Relaxed structures from a DFT study of the (123) twin boundary in C54 TiSi2

They can include metastable forms and reference structures, such as a clean host or a free molecule. Learned potentials proposed many of the starting structures, and made any amorphous part.

One form of the boundary (92 Si and 46 Ti atoms), relaxed in r2SCAN:
138
Lattice="7.179 -6.3266 0 5.4326 6.3266 0 0 0 24.7414" pbc="T T T"
Ti 2.263 -0.955 0.075
Ti 8.107 2.212 0.09
Si 5.382 -3.668 0.447
Si 4.946 -0.567 0.479
Si 8.095 -3.338 0.679
Si 7.622 -0.188 0.81
Ti 10.381 0.23 1.104
Ti 3.602 3.396 1.082
Si 7.59 -5.686 1.431
Si 6.292 3.759 1.457
Si 3.186 0.99 1.695
Si 3.617 -2.26 1.821
Ti 5.906 1.375 2.21
Ti 6.289 -1.806 2.294
Si 9.004 -1.385 2.41
Si 8.626 1.685 2.497
Si 4.559 5.23 2.818
Si 5.799 -4.199 2.887
Ti 8.531 -3.789 3.105
Ti 1.833 -0.637 3.129
Si 4.426 -0.202 3.507
Si 4.028 2.976 3.542
Si 6.724 3.369 3.959
Si 7.262 -5.609 4.318
Ti 3.95 -2.692 4.325
Ti 9.974 0.325 4.312
Si 8.208 -1.631 4.612
Si 2.791 1.223 4.666
Si 7.718 1.418 4.702
Si 5.874 -0.901 5.187
Ti 5.278 1.642 5.34
Ti 6.515 -3.386 5.364
Ti 5.045 4.687 5.359
Si 2.141 -1.018 5.567
Si 9.683 1.746 6.349
Si 6.495 -5.677 6.461
Si 10.027 -1.185 6.509
Si 4.596 -2.3 6.832
Si 3.018 1.601 6.906
Ti 7.711 0.139 6.98
Ti 7.38 3.401 7.07
Si 8.428 -3.004 7.407
Si 4.82 3.1 7.523
Si 5.133 -0.048 7.565
Si 2.204 -0.475 8.006
Ti 6.216 -3.952 8.259
Ti 4.998 5.475 8.36
Si 9.06 1.914 8.662
Si 9.531 -1.165 8.764
Si 6.366 1.602 8.829
Si 6.758 -1.502 8.898
Ti 4.068 -1.899 9.246
Ti 3.715 1.161 9.328
Si 0.931 0.887 9.58
Si 6.848 3.916 9.629
Si 4.032 3.606 9.903
Si 10.799 0.543 9.988
Ti 8.548 -3.063 10.248
Ti 8.12 0.105 10.372
Si 5.881 -3.461 10.725
Si 5.468 -0.355 10.735
Si 2.691 -0.688 11.016
Si 8.545 2.519 11.055
Ti 5.892 2.073 11.344
Ti 5.442 5.239 11.33
Si 9.942 -1.482 11.713
Si 3.196 1.655 11.736
Si 7.618 -4.985 12.027
Si 7.2 -1.805 12.084
Ti 10.349 0.955 12.446
Ti 4.504 -2.212 12.46
Si 7.666 0.567 12.849
Si 7.23 3.668 12.818
Si 4.517 3.338 13.05
Si 4.989 0.188 13.181
Ti 9.01 -3.396 13.453
Ti 2.23 -0.23 13.475
Si 6.32 -3.759 13.827
Si 5.021 5.686 13.802
Si 9.426 -0.99 14.066
Si 8.994 2.26 14.192
Ti 6.705 -1.375 14.581
Ti 6.323 1.806 14.665
Si 3.607 1.385 14.78
Si 3.985 -1.685 14.868
Si 8.053 -5.23 15.189
Si 6.813 4.199 15.258
Ti 10.778 0.637 15.5
Ti 4.081 3.789 15.476
Si 8.583 -2.976 15.913
Si 8.186 0.202 15.877
Si 5.887 -3.369 16.33
Ti 2.638 -0.325 16.683
Ti 8.662 2.692 16.696
Si 5.349 5.609 16.689
Si 9.82 -1.223 17.037
Si 4.404 1.631 16.983
Si 4.894 -1.418 17.073
Si 6.737 0.901 17.558
Ti 7.566 -4.687 17.729
Ti 7.333 -1.642 17.711
Ti 6.097 3.386 17.735
Si 10.471 1.018 17.938
Si 2.929 -1.746 18.72
Si 6.116 5.677 18.832
Si 2.584 1.185 18.879
Si 8.015 2.3 19.203
Si 9.593 -1.601 19.277
Ti 5.231 -3.401 19.441
Ti 4.901 -0.139 19.351
Si 4.184 3.004 19.777
Si 7.791 -3.1 19.893
Si 7.478 0.048 19.935
Si 10.407 0.475 20.377
Ti 6.395 3.952 20.63
Ti 7.614 -5.475 20.73
Si 3.552 -1.914 21.033
Si 3.08 1.165 21.134
Si 6.246 -1.602 21.2
Si 5.854 1.502 21.268
Ti 8.543 1.899 21.616
Ti 8.896 -1.161 21.699
Si 5.763 -3.916 21.999
Si 11.681 -0.887 21.951
Si 8.579 -3.606 22.274
Si 1.812 -0.543 22.358
Ti 4.064 3.063 22.619
Ti 4.492 -0.105 22.743
Si 7.143 0.355 23.106
Si 6.73 3.461 23.095
Si 4.066 -2.519 23.426
Si 9.92 0.688 23.387
Ti 7.17 -5.239 23.701
Ti 6.72 -2.073 23.715
Si 9.416 -1.655 24.107
Si 2.67 1.482 24.084
Si 4.994 4.985 24.398
Si 5.412 1.805 24.454

One form of the boundary (92 Si and 46 Ti atoms), relaxed in r2SCAN:
138
Lattice="7.179 -6.3266 0 5.4326 6.3266 0 0 0 24.7158" pbc="T T T"
Ti 5.884 2.011 0.291
Ti 5.444 5.201 0.279
Si 2.701 -0.751 0.599
Si 8.556 2.445 0.613
Si 5.879 -3.538 0.879
Si 5.462 -0.425 0.893
Ti 8.137 0.026 1.263
Ti 8.558 -3.096 1.37
Si 10.777 0.474 1.621
Si 4.024 3.589 1.727
Si 0.963 0.841 1.955
Si 6.836 3.877 1.963
Ti 3.731 1.118 2.303
Ti 4.073 -2.003 2.385
Si 6.751 -1.575 2.686
Si 6.335 1.562 2.841
Si 9.571 -1.171 3.049
Si 9.07 1.799 3.083
Ti 6.255 -4.027 3.318
Ti 5.04 5.497 3.269
Si 2.229 -0.452 3.621
Si 5.121 -0.24 3.98
Si 4.766 3.144 4.082
Si 8.401 -2.895 4.205
Ti 7.306 3.469 4.461
Ti 7.702 -0.024 4.715
Si 2.936 1.701 4.686
Si 4.548 -2.7 4.785
Si 10.409 0.408 4.779
Si 7.421 -5.501 4.98
Si 2.054 -1.029 6.071
Ti 6.676 -3.296 6.221
Si 5.67 -0.956 6.201
Ti 5.344 1.645 6.235
Si 8.261 1.912 6.158
Ti 4.885 4.821 6.215
Si 9.056 -1.921 6.716
Si 2.801 1.223 6.934
Si 7.186 -5.558 7.298
Ti 4.002 -2.585 7.34
Ti 9.939 0.454 7.349
Si 6.753 3.352 7.589
Si 7.344 0.099 7.661
Si 3.994 3.044 7.982
Si 4.448 -0.146 8.076
Ti 8.563 -3.769 8.516
Ti 1.82 -0.595 8.48
Si 5.804 -4.077 8.686
Si 4.55 5.275 8.789
Si 8.543 1.836 9.037
Si 8.965 -1.349 9.119
Ti 6.303 -1.709 9.355
Ti 5.883 1.431 9.422
Si 3.64 -2.171 9.821
Si 3.194 1.034 9.896
Si 6.28 3.832 10.125
Si 7.579 -5.633 10.172
Ti 10.349 0.296 10.472
Ti 3.6 3.44 10.508
Si 8.09 -3.288 10.929
Si 7.662 -0.142 10.859
Si 5.376 -3.61 11.175
Si 4.954 -0.5 11.161
Ti 2.255 -0.892 11.53
Ti 8.11 2.28 11.514
Si 5.402 1.88 11.897
Si 4.975 5.039 11.913
Si 9.412 -1.61 12.236
Si 2.668 1.535 12.256
Ti 7.168 -5.201 12.637
Ti 6.727 -2.011 12.649
Si 4.055 -2.445 12.971
Si 9.91 0.751 12.957
Si 6.733 3.538 13.237
Si 7.15 0.425 13.251
Ti 4.474 -0.026 13.621
Ti 4.053 3.096 13.727
Si 1.834 -0.474 13.979
Si 8.588 -3.589 14.085
Si 5.776 -3.877 14.321
Si 11.649 -0.841 14.313
Ti 8.881 -1.118 14.661
Ti 8.539 2.003 14.743
Si 5.86 1.575 15.043
Si 6.277 -1.562 15.199
Si 3.542 -1.799 15.441
Si 3.04 1.171 15.407
Ti 7.572 -5.497 15.626
Ti 6.357 4.027 15.676
Si 10.382 0.452 15.979
Si 7.49 0.24 16.338
Si 7.846 -3.144 16.44
Si 4.211 2.895 16.563
Ti 5.305 -3.469 16.819
Si 9.675 -1.701 17.044
Si 2.203 -0.408 17.137
Ti 4.909 0.024 17.072
Si 8.063 2.7 17.143
Si 5.19 5.501 17.338
Si 10.558 1.029 18.429
Si 4.351 -1.912 18.516
Ti 7.726 -4.821 18.573
Ti 7.268 -1.645 18.593
Si 6.942 0.956 18.559
Ti 5.935 3.296 18.579
Si 3.556 1.921 19.074
Si 9.81 -1.223 19.292
Ti 2.672 -0.454 19.707
Ti 8.609 2.585 19.698
Si 5.426 5.558 19.656
Si 5.858 -3.352 19.947
Si 5.268 -0.099 20.019
Si 8.617 -3.044 20.34
Si 8.163 0.146 20.434
Ti 10.791 0.595 20.838
Ti 4.048 3.769 20.874
Si 6.807 4.077 21.043
Si 8.062 -5.275 21.147
Si 4.068 -1.836 21.395
Si 3.647 1.349 21.477
Ti 6.309 1.709 21.713
Ti 6.728 -1.431 21.78
Si 8.971 2.171 22.179
Si 9.417 -1.034 22.254
Si 6.332 -3.832 22.483
Si 5.032 5.633 22.53
Ti 2.263 -0.296 22.83
Ti 9.011 -3.44 22.866
Si 4.95 0.142 23.217
Si 4.521 3.288 23.287
Si 7.657 0.5 23.519
Si 7.235 3.61 23.533
Ti 4.502 -2.28 23.872
Ti 10.356 0.892 23.888
Si 7.637 -5.039 24.271
Si 7.21 -1.88 24.254
Si 9.944 -1.535 24.614
Si 3.2 1.61 24.594

One form of the boundary (96 Si and 48 Ti atoms), relaxed in r2SCAN:
144
Lattice="7.179 -6.3266 0 5.4326 6.3266 0 0 0 25.9035" pbc="T T T"
Si 10.137 -2.052 0.134
Si 9.703 1.109 0.155
Ti 6.954 -4.821 0.521
Ti 5.619 4.682 0.519
Si 2.878 -1.263 0.909
Si 2.437 1.908 0.903
Si 5.659 -0.911 1.203
Si 5.202 2.251 1.216
Ti 8.328 -0.49 1.557
Ti 7.9 2.661 1.583
Si 11.008 -0.101 1.919
Si 5.155 -3.253 1.959
Si 7.859 -2.905 2.263
Si 1.119 0.231 2.272
Ti 3.4 3.823 2.64
Ti 3.838 0.632 2.681
Si 6.513 1.072 3.001
Si 6.082 4.196 2.98
Si 3.444 -1.78 3.322
Si 9.271 1.429 3.287
Ti 6.509 -4.499 3.749
Ti 6.065 -1.325 3.654
Si 2.031 2.132 3.893
Si 8.754 -0.946 3.982
Si 11.468 -0.576 4.386
Si 4.794 2.47 4.405
Ti 1.675 -0.302 4.733
Ti 7.476 2.98 4.705
Si 4.731 -2.89 5.173
Si 4.269 0.199 5.278
Si 7.428 -2.385 5.384
Si 7.033 0.55 5.41
Ti 10.073 -2.366 5.665
Ti 9.741 0.936 5.672
Si 5.562 4.403 5.854
Si 8.157 -4.528 6.042
Si 3.027 -1.358 6.996
Ti 5.785 -1.098 7.027
Si 8.387 -0.787 7.044
Ti 5.325 2.154 7.019
Si 8.139 2.43 7.026
Si 6.001 -3.837 7.14
Si 2.802 1.889 7.56
Si 5.673 4.459 8.189
Ti 10.206 -2.029 8.411
Ti 9.745 1.012 8.421
Si 7.024 0.616 8.628
Si 7.525 -2.442 8.703
Si 4.299 0.242 8.716
Si 4.7 -2.786 8.933
Ti 1.723 -0.115 9.187
Ti 7.505 3.066 9.334
Si 11.618 -0.384 9.632
Si 4.815 2.597 9.614
Si 9.149 -3.976 9.848
Si 8.723 -0.802 10.055
Ti 6.528 -4.324 10.281
Ti 6.097 -1.213 10.377
Si 3.425 -1.621 10.689
Si 9.293 1.553 10.787
Si 6.526 1.19 11.03
Si 6.117 4.352 11.016
Ti 3.846 0.787 11.311
Ti 3.415 3.96 11.347
Si 1.174 0.383 11.688
Si 7.916 -2.771 11.776
Si 5.173 -3.107 12.074
Si 11.039 0.041 12.072
Ti 7.908 2.807 12.448
Ti 8.35 -0.347 12.487
Si 5.667 -0.763 12.819
Si 5.212 2.392 12.791
Si 2.909 -1.109 13.107
Si 2.475 2.052 13.086
Ti 6.992 -4.682 13.471
Ti 5.658 4.821 13.472
Si 10.174 -1.908 13.855
Si 9.734 1.263 13.861
Si 7.409 -2.251 14.168
Si 6.952 0.911 14.155
Ti 4.712 -2.661 14.535
Ti 4.284 0.49 14.509
Si 1.604 0.101 14.87
Si 7.457 3.253 14.91
Si 11.493 -0.231 15.224
Si 4.753 2.905 15.214
Ti 9.212 -3.823 15.591
Ti 8.774 -0.632 15.633
Si 6.529 -4.196 15.932
Si 6.098 -1.072 15.952
Si 3.34 -1.429 16.238
Si 9.168 1.78 16.274
Ti 6.546 1.325 16.605
Ti 6.103 4.499 16.7
Si 10.58 -2.132 16.845
Si 3.857 0.946 16.933
Si 1.144 0.576 17.338
Si 7.817 -2.47 17.357
Ti 5.135 -2.98 17.657
Ti 10.936 0.302 17.684
Si 7.881 2.89 18.125
Si 8.342 -0.199 18.23
Si 5.184 2.385 18.335
Si 5.579 -0.55 18.361
Ti 2.871 -0.936 18.623
Ti 2.539 2.366 18.617
Si 7.049 -4.403 18.806
Si 4.455 4.528 18.994
Si 9.585 1.358 19.947
Si 4.472 -2.43 19.977
Ti 7.287 -2.154 19.971
Si 4.224 0.787 19.996
Ti 6.827 1.098 19.978
Si 6.611 3.837 20.092
Si 9.809 -1.889 20.512
Si 6.939 -4.459 21.141
Ti 2.866 -1.012 21.373
Ti 2.405 2.029 21.362
Si 5.587 -0.616 21.579
Si 8.312 -0.242 21.668
Si 5.086 2.442 21.655
Si 7.912 2.786 21.884
Ti 10.889 0.115 22.139
Ti 5.107 -3.066 22.286
Si 7.797 -2.597 22.565
Si 0.993 0.384 22.584
Si 3.463 3.976 22.8
Si 3.888 0.802 23.007
Ti 6.084 4.324 23.232
Ti 6.515 1.213 23.329
Si 9.187 1.621 23.64
Si 3.319 -1.553 23.738
Si 6.494 -4.352 23.968
Si 6.086 -1.19 23.981
Ti 9.196 -3.96 24.298
Ti 8.765 -0.787 24.263
Si 11.437 -0.383 24.64
Si 4.696 2.771 24.727
Si 1.572 -0.041 25.024
Si 7.439 3.107 25.026
Ti 4.704 -2.807 25.399
Ti 4.262 0.347 25.438
Si 7.4 -2.392 25.743
Si 6.944 0.763 25.77

The cleaved cell (96 Si and 48 Ti atoms), relaxed in r2SCAN:
144
Lattice="7.179 -6.3266 0 5.4326 6.3266 0 0 0 38.9035" pbc="T T F"
Si 7.496 1.28 6.807
Si 8.433 -0.888 6.924
Ti 5.882 -0.965 7.415
Ti 5.166 2.165 7.4
Si 6.092 -3.749 7.508
Si 2.529 1.717 7.792
Si 5.635 4.504 8.064
Ti 9.682 1.088 8.325
Ti 10.2 -2.102 8.379
Si 7.631 -2.43 8.679
Si 4.54 -2.705 8.991
Si 4.285 0.34 9.018
Si 7.019 0.648 8.99
Ti 7.437 3.092 9.327
Ti 1.635 -0.105 9.378
Si 11.552 -0.402 9.661
Si 4.753 2.673 9.801
Si 9.187 -3.981 10.067
Si 8.847 -0.799 10.107
Ti 6.501 -4.312 10.322
Ti 6.093 -1.197 10.447
Si 3.36 -1.621 10.818
Si 9.269 1.584 10.794
Si 6.081 4.342 11.116
Si 6.486 1.207 11.245
Ti 3.83 0.784 11.525
Ti 3.412 3.975 11.5
Si 1.155 0.386 11.844
Si 7.889 -2.775 11.855
Si 11.035 0.074 12.137
Si 5.154 -3.132 12.157
Ti 8.34 -0.346 12.545
Ti 7.915 2.805 12.56
Si 5.658 -0.781 12.914
Si 5.178 2.436 12.934
Si 2.871 -1.113 13.235
Si 2.439 2.081 13.228
Ti 6.969 -4.666 13.587
Ti 5.628 4.838 13.587
Si 9.73 1.252 13.947
Si 10.148 -1.882 13.978
Si 7.403 -2.241 14.266
Si 6.956 0.9 14.258
Ti 4.699 -2.665 14.629
Ti 4.268 0.491 14.61
Si 1.576 0.112 14.995
Si 7.439 3.253 15.015
Si 11.47 -0.213 15.341
Si 4.737 2.909 15.345
Ti 9.192 -3.812 15.719
Ti 8.756 -0.623 15.745
Si 6.514 -4.185 16.045
Si 6.087 -1.075 16.055
Si 3.326 -1.435 16.344
Si 9.155 1.788 16.377
Ti 6.532 1.328 16.707
Ti 6.092 4.501 16.816
Si 10.564 -2.114 16.955
Si 3.846 0.943 17.041
Si 7.798 -2.452 17.467
Si 1.129 0.576 17.458
Ti 5.12 -2.97 17.767
Ti 10.921 0.314 17.801
Si 7.87 2.889 18.234
Si 8.33 -0.185 18.341
Si 5.172 2.386 18.445
Si 5.564 -0.537 18.466
Ti 2.862 -0.935 18.729
Ti 2.526 2.375 18.723
Si 7.039 -4.388 18.915
Si 4.446 4.53 19.1
Si 4.46 -2.42 20.09
Ti 7.27 -2.138 20.078
Si 4.209 0.794 20.108
Ti 6.813 1.106 20.092
Si 9.569 1.369 20.062
Si 6.604 3.838 20.198
Si 9.794 -1.873 20.613
Si 6.925 -4.444 21.251
Ti 2.851 -1.003 21.488
Ti 2.395 2.043 21.472
Si 5.573 -0.604 21.696
Si 8.298 -0.228 21.782
Si 5.074 2.446 21.768
Si 7.896 2.793 21.999
Ti 10.871 0.132 22.248
Ti 5.091 -3.057 22.396
Si 7.777 -2.577 22.666
Si 0.977 0.395 22.681
Si 3.451 3.993 22.902
Si 3.875 0.812 23.124
Ti 6.071 4.337 23.337
Ti 6.503 1.219 23.449
Si 9.173 1.632 23.761
Si 3.305 -1.546 23.858
Si 6.477 -4.332 24.083
Si 6.072 -1.186 24.1
Ti 9.176 -3.936 24.393
Ti 8.749 -0.779 24.371
Si 11.415 -0.359 24.742
Si 4.678 2.785 24.829
Si 1.552 -0.013 25.118
Si 7.422 3.11 25.136
Ti 4.687 -2.797 25.534
Ti 4.267 0.356 25.559
Si 7.382 -2.377 25.868
Si 6.931 0.763 25.904
Si 10.12 -2.032 26.138
Si 9.699 1.1 26.182
Ti 6.938 -4.816 26.539
Ti 5.601 4.718 26.512
Si 2.844 -1.244 26.888
Si 2.422 1.93 26.882
Si 5.206 2.276 27.214
Si 5.647 -0.918 27.276
Ti 8.316 -0.49 27.611
Ti 7.891 2.663 27.597
Si 5.152 -3.269 28.002
Si 11.004 -0.078 27.984
Si 7.851 -2.907 28.303
Si 1.137 0.243 28.293
Ti 3.806 0.692 28.648
Ti 3.392 3.838 28.619
Si 6.056 4.223 28.949
Si 6.484 1.029 29.027
Si 3.443 -1.763 29.236
Si 9.242 1.436 29.351
Ti 6.527 -4.559 29.728
Ti 6.105 -1.423 29.804
Si 2.017 2.188 29.937
Si 8.857 -0.955 30.008
Si 4.833 2.567 30.329
Si 11.455 -0.507 30.587
Ti 7.406 2.989 30.647
Ti 1.704 -0.306 30.792
Si 4.392 0.14 31.105
Si 6.78 0.666 31.445
Si 4.054 -2.258 31.501
Ti 10.128 -2.367 31.717
Si 6.195 -3.22 31.845
Ti 9.58 1.179 31.755
Si 5.472 4.258 31.987
Si 8.33 -4.42 32.063
Si 7.806 -1.365 32.097

The cleaved cell (96 Si and 48 Ti atoms), relaxed in r2SCAN:
144
Lattice="7.179 -6.3266 0 5.4326 6.3266 0 0 0 38.9035" pbc="T T F"
Si 7.47 1.448 6.835
Si 8.322 -0.793 7.036
Si 3.331 -0.137 7.143
Ti 5.761 -0.863 7.368
Ti 5.051 2.117 7.35
Si 2.245 1.909 7.688
Si 6.913 -4.808 7.926
Si 5.623 4.496 8.044
Ti 9.74 1.099 8.28
Ti 10.177 -2.078 8.371
Si 7.498 -2.522 8.687
Si 4.814 -2.818 8.985
Si 7.056 0.613 8.966
Si 4.37 0.276 9.183
Ti 1.66 -0.086 9.326
Ti 7.487 3.081 9.285
Si 11.564 -0.386 9.605
Si 4.765 2.691 9.773
Si 8.809 -0.853 10.083
Si 2.056 2.335 10.096
Ti 6.554 -4.349 10.468
Ti 6.137 -1.225 10.491
Si 3.43 -1.658 10.758
Si 9.315 1.551 10.77
Si 6.14 4.332 11.099
Si 6.509 1.21 11.225
Ti 3.851 0.788 11.55
Ti 3.431 3.956 11.518
Si 1.178 0.38 11.831
Si 7.928 -2.766 11.884
Si 11.044 0.057 12.135
Si 5.147 -3.125 12.179
Ti 8.36 -0.345 12.546
Ti 7.936 2.787 12.546
Si 5.682 -0.791 12.943
Si 5.217 2.426 12.939
Si 2.906 -1.128 13.21
Si 2.464 2.072 13.246
Ti 6.984 -4.679 13.59
Ti 5.651 4.833 13.572
Si 10.163 -1.889 13.986
Si 9.748 1.238 13.957
Si 7.426 -2.252 14.283
Si 6.98 0.895 14.267
Ti 4.72 -2.675 14.641
Ti 4.287 0.488 14.616
Si 1.604 0.094 14.996
Si 7.463 3.245 15.012
Si 11.495 -0.226 15.345
Si 4.762 2.902 15.349
Ti 9.22 -3.822 15.73
Ti 8.78 -0.635 15.76
Si 6.536 -4.199 16.05
Si 6.107 -1.079 16.067
Si 3.344 -1.441 16.346
Si 9.178 1.777 16.382
Ti 6.557 1.321 16.715
Ti 6.114 4.494 16.821
Si 10.591 -2.124 16.961
Si 3.869 0.935 17.049
Si 7.818 -2.466 17.478
Si 1.149 0.57 17.459
Ti 5.142 -2.982 17.776
Ti 10.943 0.304 17.806
Si 7.894 2.883 18.239
Si 8.352 -0.199 18.354
Si 5.582 -0.548 18.473
Si 5.193 2.378 18.45
Ti 2.882 -0.94 18.731
Ti 2.546 2.367 18.728
Si 7.059 -4.402 18.928
Si 4.46 4.52 19.107
Si 4.475 -2.428 20.095
Ti 7.288 -2.15 20.086
Si 4.224 0.789 20.113
Ti 6.831 1.098 20.098
Si 9.589 1.359 20.065
Si 6.622 3.836 20.196
Si 9.809 -1.88 20.621
Si 6.943 -4.454 21.264
Ti 2.865 -1.007 21.492
Ti 2.408 2.036 21.483
Si 5.585 -0.613 21.698
Si 8.314 -0.236 21.791
Si 5.086 2.445 21.768
Si 7.912 2.792 22.001
Ti 10.89 0.122 22.261
Ti 5.104 -3.064 22.403
Si 7.791 -2.586 22.676
Si 0.995 0.389 22.703
Si 3.469 3.984 22.913
Si 3.895 0.806 23.129
Ti 6.087 4.329 23.343
Ti 6.516 1.219 23.442
Si 9.183 1.627 23.76
Si 3.311 -1.546 23.864
Si 6.49 -4.347 24.088
Si 6.077 -1.189 24.1
Ti 9.194 -3.953 24.4
Ti 8.761 -0.783 24.381
Si 11.443 -0.374 24.759
Si 4.699 2.779 24.842
Si 7.427 3.113 25.15
Si 1.579 -0.046 25.152
Ti 4.69 -2.798 25.532
Ti 4.26 0.348 25.57
Si 7.387 -2.392 25.858
Si 6.933 0.76 25.883
Si 10.138 -2.047 26.139
Si 9.718 1.106 26.173
Ti 6.954 -4.822 26.543
Ti 5.61 4.706 26.573
Si 2.424 1.919 26.892
Si 2.873 -1.251 26.977
Si 5.217 2.269 27.229
Si 5.655 -0.928 27.254
Ti 8.327 -0.502 27.55
Ti 7.897 2.647 27.603
Si 5.145 -3.281 27.984
Si 11.012 -0.057 27.999
Si 7.866 -2.916 28.279
Si 1.124 0.261 28.341
Ti 3.82 0.674 28.636
Ti 3.44 3.839 28.616
Si 6.515 1.014 28.99
Si 6.111 4.19 29.043
Si 9.239 1.4 29.329
Si 3.403 -1.698 29.498
Ti 6.122 -1.405 29.727
Ti 6.51 -4.461 29.787
Si 8.859 -1.007 29.915
Si 2.089 2.224 29.926
Si 4.84 2.451 30.38
Si 11.441 -0.459 30.541
Ti 7.475 2.898 30.722
Ti 1.612 -0.135 30.841
Si 4.644 -3.142 31.088
Si 4.243 0.079 31.159
Si 6.676 0.541 31.384
Ti 10.189 -2.322 31.686
Ti 9.393 0.803 31.74
Si 7.703 -1.687 31.832
Si 5.555 4.283 31.852
Si 8.368 -4.145 32.068
